Relaxed crystal structures

AsSe2 (C2), relaxed in optB86b-vdW:
{"group": "C2", "cell": {"a": 15.753, "b": 3.964, "c": 11.9, "beta": 125.9}, "sites": [["As", "4c", 0.1279, 0, 0.4313], ["As", "4c", 0.1877, 0.9461, 0.0653], ["Se", "4c", 0.0345, 0.3642, 0.9327], ["Se", "4c", 0.0932, 0.4254, 0.5619], ["Se", "4c", 0.1626, 0.8701, 0.845], ["Se", "4c", 0.2025, 0.4262, 0.3462]]}

InAsSe (Pnma), relaxed in optB86b-vdW:
{"group": "Pnma", "cell": {"a": 7.495, "b": 3.92, "c": 10.896}, "sites": [["In", "4c", 0.1606, 0.25, 0.0876], ["As", "4c", 0.0101, 0.25, 0.4227], ["Se", "4c", 0.0535, 0.25, 0.843]]}

Ge2As2Se5 (P-3m1), relaxed in optB86b-vdW:
{"group": "P-3m1", "cell": {"a": 3.872, "c": 15.745}, "sites": [["Ge", "2d", "1/3", "2/3", 0.1073], ["As", "2c", 0, 0, 0.3232], ["Se", "1a", 0, 0, 0], ["Se", "2d", "1/3", "2/3", 0.4133], ["Se", "2d", "1/3", "2/3", 0.7888]]}

GeAs2Se4 (R-3m), relaxed in optB86b-vdW:
{"group": "R-3m", "cell": {"a": 3.847, "c": 37.314}, "sites": [["Ge", "3a", 0, 0, 0], ["As", "6c", 0, 0, 0.4253], ["Se", "6c", 0, 0, 0.1305], ["Se", "6c", 0, 0, 0.2887]]}

BiAsSe3 (R3m), relaxed in optB86b-vdW:
{"group": "R3m", "cell": {"a": 3.977, "c": 28.33}, "sites": [["Bi", "3a", 0, 0, 0], ["As", "3a", 0, 0, 0.2022], ["Se", "3a", 0, 0, 0.3929], ["Se", "3a", 0, 0, 0.5953], ["Se", "3a", 0, 0, 0.8202]]}

BiAsSe3 (Pnma), relaxed in optB86b-vdW:
{"group": "Pnma", "cell": {"a": 12.511, "b": 3.917, "c": 10.781}, "sites": [["As", "4c", 0.5525, 0.25, 0.1678], ["Bi", "4c", 0.6489, 0.75, 0.4755], ["Se", "4c", 0.6245, 0.75, 0.0365], ["Se", "4c", 0.7185, 0.25, 0.2948], ["Se", "4c", 0.4573, 0.75, 0.3481]]}

InAsSe (C2/m), relaxed in optB86b-vdW:
{"group": "C2/m", "cell": {"a": 7.127, "b": 3.928, "c": 11.242, "beta": 96.06}, "sites": [["In", "4i", 0.1188, 0, 0.2491], ["As", "4i", 0.3203, 0, 0.0597], ["Se", "4i", 0.1835, 0, 0.6326]]}
